Relaxed structures from a DFT study of these cases:
- bulk tetragonal (P4mm) BaTiO3; stress-free
- bulk CsCl-type CoAl; stress-free
- a shorted capacitor of tetragonal (P4mm) BaTiO3 (001) between Co-ended CoAl(001) electrodes; 17 cation planes thick, ending in BaO, CsCl-type CoAl strained to fit the film, abrupt single-domain model

They can include metastable forms, forms that only their symmetry keeps from distorting, and reference structures, such as a clean host or a free molecule. Many lattices were held, and may come from another functional. Learned potentials proposed many of the starting structures, and made any amorphous part.

A periodic stack of film and electrode (6 Al, 9 Ba, 8 Co, 25 O and 8 Ti atoms), relaxed in r2SCAN+rVV10 with its third lattice vector free:
56
Lattice="3.9652 0 0 0 3.9652 0 0 0 44.8526" pbc="T T T"
Ba 0 0 0.132
O 1.983 0 1.971
O 0 1.983 1.971
Ti 1.983 1.983 2.03
O 1.983 1.983 3.926
Ba 0 0 4.037
O 1.983 0 5.991
O 0 1.983 5.991
Ti 1.983 1.983 6.089
O 1.983 1.983 7.963
Ba 0 0 8.052
O 1.983 0 10.024
O 0 1.983 10.024
Ti 1.983 1.983 10.127
O 1.983 1.983 11.999
Ba 0 0 12.084
O 1.983 0 14.06
O 0 1.983 14.06
Ti 1.983 1.983 14.165
O 1.983 1.983 16.036
Ba 0 0 16.12
O 1.983 0 18.096
O 0 1.983 18.096
Ti 1.983 1.983 18.201
O 1.983 1.983 20.072
Ba 0 0 20.155
O 1.983 0 22.128
O 0 1.983 22.128
Ti 1.983 1.983 22.233
O 1.983 1.983 24.102
Ba 0 0 24.184
O 1.983 0 26.159
O 0 1.983 26.159
Ti 1.983 1.983 26.263
O 1.983 1.983 28.133
Ba 0 0 28.2
O 1.983 0 30.192
O 0 1.983 30.192
Ti 1.983 1.983 30.31
Ba 0 0 32.116
O 1.983 1.983 32.19
Co 1.983 1.983 34.258
Co 0 0 34.497
Al 1.983 0 35.663
Al 0 1.983 35.663
Co 0 0 37.12
Co 1.983 1.983 37.107
Al 1.983 0 38.516
Al 0 1.983 38.516
Co 0 0 39.915
Co 1.983 1.983 39.919
Al 1.983 0 41.368
Al 0 1.983 41.368
Co 0 0 42.537
Co 1.983 1.983 42.81
O 1.983 1.983 44.745
